Relaxed surfaces of Ta2Ag (C2/m)

Miller indices refer to the conventional cell with roughly a = 4.7 Å, b = 3.3 Å, c = 55.8 Å, beta = 93.0°. A slab's termination, or an adsorbate's site, needn't be the most stable one. Unless it was free, the lattice is the bulk crystal's, which may come from another functional.

A (001) slab (8 Ag and 16 Ta atoms), relaxed in RPBE with the first 12 atoms held:
24
Lattice="2.8921 0 0 -0.9599 2.7282 0 0 0 69.2731" pbc="T T F"
Ag -0.76 2.586 6.234
Ag 0.838 1.455 8.581
Ag 2.422 0.333 10.939
Ag 0.155 1.939 13.308
Ag 1.746 0.812 15.691
Ag -0.531 2.425 18.088
Ta 1.33 1.107 20.493
Ta -0.598 2.472 22.79
Ta 1.327 1.108 25.143
Ta -0.598 2.472 27.506
Ta 1.328 1.108 29.867
Ta -0.597 2.471 32.23
Ta 1.331 1.106 34.591
Ta -0.595 2.47 36.953
Ta 1.333 1.104 39.312
Ta -0.592 2.468 41.673
Ta 1.336 1.102 44.033
Ta -0.59 2.466 46.396
Ta 1.337 1.102 48.755
Ta -0.589 2.465 51.117
Ta 1.337 1.101 53.479
Ta -0.59 2.466 55.785
Ag 1.264 1.153 58.172
Ag 2.869 0.017 60.524

A (001) slab with O added as an adsorbate (48 Ag, 1 O and 96 Ta atoms), relaxed in RPBE with the first 72 atoms held:
145
Lattice="3.8644 5.4563 0 -6.7441 2.7282 0 0 0 69.2731" pbc="T T F"
Ag -0.042 0.03 6.264
Ag -3.894 2.758 6.264
Ag -1.002 2.758 6.264
Ag 1.89 2.758 6.264
Ag -1.962 5.486 6.264
Ag 0.93 5.486 6.264
Ag -1.635 1.158 8.612
Ag -5.487 3.886 8.612
Ag -2.595 3.886 8.612
Ag 0.297 3.886 8.612
Ag -3.555 6.615 8.612
Ag -0.663 6.615 8.612
Ta -3.491 2.472 11.002
Ta -0.599 2.472 11.002
Ta -4.451 5.201 11.002
Ta -1.559 5.201 11.002
Ta 1.333 5.201 11.002
Ta -2.519 7.929 11.002
Ta -1.563 1.107 13.298
Ta -5.415 3.835 13.298
Ta -2.523 3.835 13.298
Ta 0.369 3.835 13.298
Ta -3.483 6.563 13.298
Ta -0.591 6.563 13.298
Ta -3.488 2.471 15.651
Ta -0.596 2.471 15.651
Ta -4.448 5.199 15.651
Ta -1.556 5.199 15.651
Ta 1.336 5.199 15.651
Ta -2.516 7.927 15.651
Ta -1.563 1.107 18.014
Ta -5.415 3.835 18.014
Ta -2.523 3.835 18.014
Ta 0.369 3.835 18.014
Ta -3.483 6.563 18.014
Ta -0.591 6.563 18.014
Ta -3.489 2.471 20.375
Ta -0.597 2.471 20.375
Ta -4.449 5.199 20.375
Ta -1.557 5.199 20.375
Ta 1.335 5.199 20.375
Ta -2.517 7.927 20.375
Ta -1.564 1.108 22.739
Ta -5.416 3.836 22.739
Ta -2.524 3.836 22.739
Ta 0.368 3.836 22.739
Ta -3.484 6.564 22.739
Ta -0.591 6.564 22.739
Ta -3.489 2.471 25.1
Ta -0.597 2.471 25.1
Ta -4.449 5.199 25.1
Ta -1.557 5.199 25.1
Ta 1.335 5.199 25.1
Ta -2.517 7.928 25.1
Ta -1.564 1.108 27.462
Ta -5.416 3.836 27.462
Ta -2.524 3.836 27.462
Ta 0.368 3.836 27.462
Ta -3.484 6.564 27.462
Ta -0.592 6.564 27.462
Ta -3.489 2.471 29.82
Ta -0.597 2.471 29.82
Ta -4.449 5.199 29.82
Ta -1.557 5.199 29.82
Ta 1.335 5.199 29.82
Ta -2.517 7.928 29.82
Ta -1.564 1.108 32.181
Ta -5.416 3.836 32.181
Ta -2.524 3.836 32.181
Ta 0.368 3.836 32.181
Ta -3.484 6.564 32.181
Ta -0.592 6.564 32.181
Ta -3.492 2.47 34.541
Ta -0.6 2.47 34.54
Ta -4.452 5.198 34.54
Ta -1.56 5.199 34.54
Ta 1.332 5.198 34.541
Ta -2.52 7.926 34.54
Ta -1.568 1.104 36.9
Ta -5.42 3.832 36.899
Ta -2.528 3.832 36.9
Ta 0.364 3.832 36.899
Ta -3.488 6.56 36.9
Ta -0.596 6.561 36.899
Ta -3.497 2.466 39.258
Ta -0.603 2.466 39.258
Ta -4.457 5.194 39.259
Ta -1.564 5.194 39.258
Ta 1.327 5.194 39.258
Ta -2.524 7.923 39.258
Ta -1.572 1.099 41.626
Ta -5.426 3.828 41.623
Ta -2.533 3.828 41.626
Ta 0.359 3.829 41.622
Ta -3.491 6.556 41.626
Ta -0.601 6.557 41.623
Ta -3.498 2.464 43.972
Ta -0.609 2.459 43.978
Ta -4.458 5.193 43.972
Ta -1.568 5.187 43.978
Ta 1.326 5.193 43.972
Ta -2.528 7.915 43.98
Ta -1.574 1.076 46.284
Ta -5.424 3.844 46.255
Ta -2.531 3.801 46.286
Ta 0.357 3.845 46.253
Ta -3.496 6.533 46.287
Ta -0.599 6.571 46.252
Ag -0.537 2.496 48.632
Ag -1.502 5.224 48.631
Ag -2.459 7.95 48.633
Ag -3.418 2.291 48.724
Ag -4.376 5.019 48.727
Ag 1.405 5.016 48.723
Ag -1.184 0.952 50.987
Ag -2.144 3.68 50.987
Ag -3.104 6.41 50.997
Ag -5.008 3.258 51.163
Ag 0.776 3.26 51.157
Ag -0.185 5.987 51.154
Ag -2.804 2.067 53.321
Ag -3.757 4.796 53.337
Ag 2.021 4.8 53.328
Ag 0.134 1.573 53.563
Ag -0.826 4.3 53.556
Ag -1.788 7.027 53.572
Ag -4.421 3.182 55.684
Ag 1.37 3.188 55.671
Ag 0.381 5.909 55.66
Ag -1.485 2.648 55.905
Ag 3.339 5.364 55.922
Ag -2.446 5.372 55.955
Ag 0.687 1.54 57.989
Ag -0.256 4.263 57.994
Ag -1.215 7.031 58.048
Ag -2.147 0.983 58.187
Ag -3.099 3.694 58.29
Ag -4.04 6.455 58.294
Ag -0.864 2.686 60.34
Ag -1.887 5.36 60.304
Ag -4.714 4.748 60.53
Ag -2.798 8.048 60.496
Ag 0.987 4.69 60.581
Ag -3.789 2.05 60.694
O -1.816 0.979 61.306

A (001) slab with O added as an adsorbate (48 Ag, 1 O and 96 Ta atoms), relaxed in RPBE with the first 72 atoms held:
145
Lattice="3.8644 5.4563 0 -6.7441 2.7282 0 0 0 69.2731" pbc="T T F"
Ag -3.652 2.586 6.234
Ag -0.76 2.586 6.234
Ag -4.612 5.315 6.234
Ag -1.72 5.315 6.234
Ag 1.173 5.315 6.234
Ag -2.679 8.043 6.234
Ag -2.054 1.455 8.581
Ag 0.838 1.455 8.581
Ag -3.014 4.183 8.581
Ag -0.122 4.183 8.581
Ag 2.77 4.183 8.581
Ag -1.082 6.911 8.581
Ag -0.47 0.333 10.939
Ag -4.322 3.061 10.939
Ag -1.43 3.061 10.939
Ag 1.462 3.061 10.939
Ag -2.39 5.789 10.939
Ag 0.502 5.789 10.939
Ag -2.737 1.939 13.308
Ag 0.155 1.939 13.308
Ag -3.697 4.667 13.308
Ag -0.805 4.667 13.308
Ag 2.087 4.667 13.308
Ag -1.765 7.395 13.308
Ag -1.147 0.812 15.691
Ag -4.998 3.54 15.691
Ag -2.106 3.54 15.691
Ag 0.786 3.54 15.691
Ag -3.066 6.268 15.691
Ag -0.174 6.268 15.691
Ag -3.424 2.425 18.088
Ag -0.531 2.425 18.088
Ag -4.383 5.153 18.088
Ag -1.491 5.153 18.088
Ag 1.401 5.153 18.088
Ag -2.451 7.881 18.088
Ta -1.562 1.107 20.493
Ta -5.414 3.835 20.493
Ta -2.522 3.835 20.493
Ta 0.37 3.835 20.493
Ta -3.482 6.563 20.493
Ta -0.59 6.563 20.493
Ta -3.49 2.472 22.79
Ta -0.598 2.472 22.79
Ta -4.45 5.2 22.79
Ta -1.558 5.2 22.79
Ta 1.334 5.2 22.79
Ta -2.518 7.928 22.79
Ta -1.565 1.108 25.143
Ta -5.417 3.836 25.143
Ta -2.525 3.836 25.143
Ta 0.367 3.836 25.143
Ta -3.485 6.565 25.143
Ta -0.593 6.565 25.143
Ta -3.49 2.472 27.506
Ta -0.598 2.472 27.506
Ta -4.45 5.2 27.506
Ta -1.558 5.2 27.506
Ta 1.334 5.2 27.506
Ta -2.518 7.928 27.506
Ta -1.564 1.108 29.867
Ta -5.416 3.836 29.867
Ta -2.524 3.836 29.867
Ta 0.368 3.836 29.867
Ta -3.484 6.564 29.867
Ta -0.592 6.564 29.867
Ta -3.489 2.471 32.23
Ta -0.597 2.471 32.23
Ta -4.449 5.2 32.23
Ta -1.557 5.2 32.23
Ta 1.335 5.2 32.23
Ta -2.517 7.928 32.23
Ta -1.562 1.106 34.59
Ta -5.414 3.834 34.59
Ta -2.522 3.834 34.59
Ta 0.371 3.834 34.59
Ta -3.481 6.562 34.59
Ta -0.589 6.562 34.59
Ta -3.486 2.468 36.946
Ta -0.594 2.468 36.946
Ta -4.446 5.196 36.946
Ta -1.553 5.197 36.946
Ta 1.339 5.196 36.946
Ta -2.513 7.925 36.946
Ta -1.558 1.102 39.307
Ta -5.41 3.831 39.307
Ta -2.518 3.83 39.307
Ta 0.374 3.831 39.306
Ta -3.478 6.559 39.307
Ta -0.585 6.559 39.307
Ta -3.481 2.465 41.663
Ta -0.589 2.465 41.663
Ta -4.442 5.193 41.663
Ta -1.55 5.193 41.664
Ta 1.342 5.193 41.663
Ta -2.51 7.921 41.663
Ta -1.554 1.099 44.025
Ta -5.406 3.827 44.025
Ta -2.514 3.827 44.025
Ta 0.378 3.827 44.025
Ta -3.473 6.555 44.025
Ta -0.582 6.556 44.025
Ta -3.479 2.462 46.384
Ta -0.586 2.461 46.385
Ta -4.438 5.19 46.383
Ta -1.546 5.19 46.385
Ta 1.346 5.19 46.384
Ta -2.506 7.918 46.385
Ta -1.551 1.096 48.743
Ta -5.402 3.824 48.741
Ta -2.51 3.825 48.743
Ta 0.382 3.824 48.741
Ta -3.47 6.552 48.742
Ta -0.578 6.553 48.743
Ta -3.475 2.461 51.106
Ta -0.582 2.459 51.107
Ta -4.434 5.187 51.107
Ta -1.544 5.187 51.112
Ta 1.349 5.189 51.104
Ta -2.501 7.915 51.108
Ta -1.543 1.095 53.465
Ta -5.398 3.819 53.469
Ta -2.51 3.827 53.465
Ta 0.386 3.818 53.459
Ta -3.464 6.552 53.458
Ta -0.578 6.551 53.47
Ta 1.347 5.192 55.744
Ta -3.47 2.474 55.759
Ta -0.575 2.45 55.775
Ta -4.422 5.207 55.76
Ta -1.537 5.171 55.797
Ta -2.504 7.891 55.783
Ag -5.343 3.827 58.123
Ag 0.465 3.835 58.12
Ag -1.457 0.939 58.159
Ag -2.418 3.654 58.205
Ag -3.349 6.4 58.23
Ag -0.489 6.605 58.159
Ag -1.157 5.071 60.447
Ag -0.087 2.43 60.533
Ag -3.974 4.597 60.52
Ag 1.703 4.518 60.602
Ag -2.063 7.768 60.622
Ag -3.022 1.899 60.678
O -1.073 0.729 61.416

A (001) slab (48 Ag and 96 Ta atoms), relaxed in RPBE with the first 72 atoms held:
144
Lattice="3.8644 5.4563 0 -6.7441 2.7282 0 0 0 69.2731" pbc="T T F"
Ag -0.042 0.03 6.264
Ag -3.894 2.758 6.264
Ag -1.002 2.758 6.264
Ag 1.89 2.758 6.264
Ag -1.962 5.486 6.264
Ag 0.93 5.486 6.264
Ag -1.635 1.158 8.612
Ag -5.487 3.886 8.612
Ag -2.595 3.886 8.612
Ag 0.297 3.886 8.612
Ag -3.555 6.615 8.612
Ag -0.663 6.615 8.612
Ta -3.491 2.472 11.002
Ta -0.599 2.472 11.002
Ta -4.451 5.201 11.002
Ta -1.559 5.201 11.002
Ta 1.333 5.201 11.002
Ta -2.519 7.929 11.002
Ta -1.563 1.107 13.298
Ta -5.415 3.835 13.298
Ta -2.523 3.835 13.298
Ta 0.369 3.835 13.298
Ta -3.483 6.563 13.298
Ta -0.591 6.563 13.298
Ta -3.488 2.471 15.651
Ta -0.596 2.471 15.651
Ta -4.448 5.199 15.651
Ta -1.556 5.199 15.651
Ta 1.336 5.199 15.651
Ta -2.516 7.927 15.651
Ta -1.563 1.107 18.014
Ta -5.415 3.835 18.014
Ta -2.523 3.835 18.014
Ta 0.369 3.835 18.014
Ta -3.483 6.563 18.014
Ta -0.591 6.563 18.014
Ta -3.489 2.471 20.375
Ta -0.597 2.471 20.375
Ta -4.449 5.199 20.375
Ta -1.557 5.199 20.375
Ta 1.335 5.199 20.375
Ta -2.517 7.927 20.375
Ta -1.564 1.108 22.739
Ta -5.416 3.836 22.739
Ta -2.524 3.836 22.739
Ta 0.368 3.836 22.739
Ta -3.484 6.564 22.739
Ta -0.591 6.564 22.739
Ta -3.489 2.471 25.1
Ta -0.597 2.471 25.1
Ta -4.449 5.199 25.1
Ta -1.557 5.199 25.1
Ta 1.335 5.199 25.1
Ta -2.517 7.928 25.1
Ta -1.564 1.108 27.462
Ta -5.416 3.836 27.462
Ta -2.524 3.836 27.462
Ta 0.368 3.836 27.462
Ta -3.484 6.564 27.462
Ta -0.592 6.564 27.462
Ta -3.489 2.471 29.82
Ta -0.597 2.471 29.82
Ta -4.449 5.199 29.82
Ta -1.557 5.199 29.82
Ta 1.335 5.199 29.82
Ta -2.517 7.928 29.82
Ta -1.564 1.108 32.181
Ta -5.416 3.836 32.181
Ta -2.524 3.836 32.181
Ta 0.368 3.836 32.181
Ta -3.484 6.564 32.181
Ta -0.592 6.564 32.181
Ta -3.491 2.472 34.538
Ta -0.599 2.472 34.538
Ta -4.451 5.2 34.538
Ta -1.559 5.2 34.538
Ta 1.333 5.2 34.538
Ta -2.519 7.928 34.538
Ta -1.566 1.107 36.896
Ta -5.418 3.836 36.895
Ta -2.526 3.836 36.896
Ta 0.366 3.836 36.895
Ta -3.486 6.564 36.896
Ta -0.594 6.564 36.895
Ta -3.493 2.472 39.253
Ta -0.601 2.472 39.253
Ta -4.453 5.2 39.253
Ta -1.561 5.2 39.253
Ta 1.331 5.2 39.253
Ta -2.521 7.928 39.253
Ta -1.568 1.108 41.619
Ta -5.421 3.837 41.615
Ta -2.528 3.836 41.619
Ta 0.363 3.837 41.615
Ta -3.488 6.564 41.619
Ta -0.597 6.565 41.615
Ta -3.494 2.474 43.962
Ta -0.604 2.468 43.97
Ta -4.454 5.203 43.962
Ta -1.564 5.196 43.97
Ta 1.331 5.203 43.962
Ta -2.524 7.924 43.969
Ta -5.419 3.855 46.244
Ta 0.366 3.855 46.244
Ta -0.594 6.583 46.244
Ta -1.569 1.084 46.279
Ta -2.529 3.813 46.279
Ta -3.488 6.541 46.279
Ag -0.526 2.501 48.623
Ag -1.486 5.229 48.623
Ag -2.446 7.958 48.623
Ag -3.403 2.296 48.717
Ag -4.363 5.024 48.717
Ag 1.421 5.024 48.717
Ag -1.168 0.961 50.982
Ag -2.128 3.69 50.982
Ag -3.088 6.418 50.982
Ag -4.993 3.275 51.144
Ag 0.791 3.274 51.144
Ag -0.169 6.003 51.144
Ag -2.785 2.086 53.324
Ag -3.744 4.814 53.324
Ag 2.04 4.814 53.324
Ag 0.152 1.587 53.562
Ag -0.808 4.315 53.562
Ag -1.768 7.043 53.562
Ag -4.396 3.199 55.669
Ag 1.389 3.199 55.668
Ag 0.428 5.927 55.668
Ag -1.464 2.65 55.922
Ag -2.424 5.379 55.923
Ag 3.36 5.378 55.922
Ag 0.723 1.564 57.989
Ag -0.236 4.293 57.988
Ag -1.195 7.021 57.99
Ag -2.115 1.019 58.277
Ag -3.075 3.747 58.279
Ag -4.034 6.476 58.278
Ag -0.893 2.64 60.356
Ag -1.853 5.368 60.357
Ag -2.813 8.096 60.36
Ag -3.765 2.12 60.58
Ag -4.725 4.848 60.579
Ag 1.058 4.848 60.578
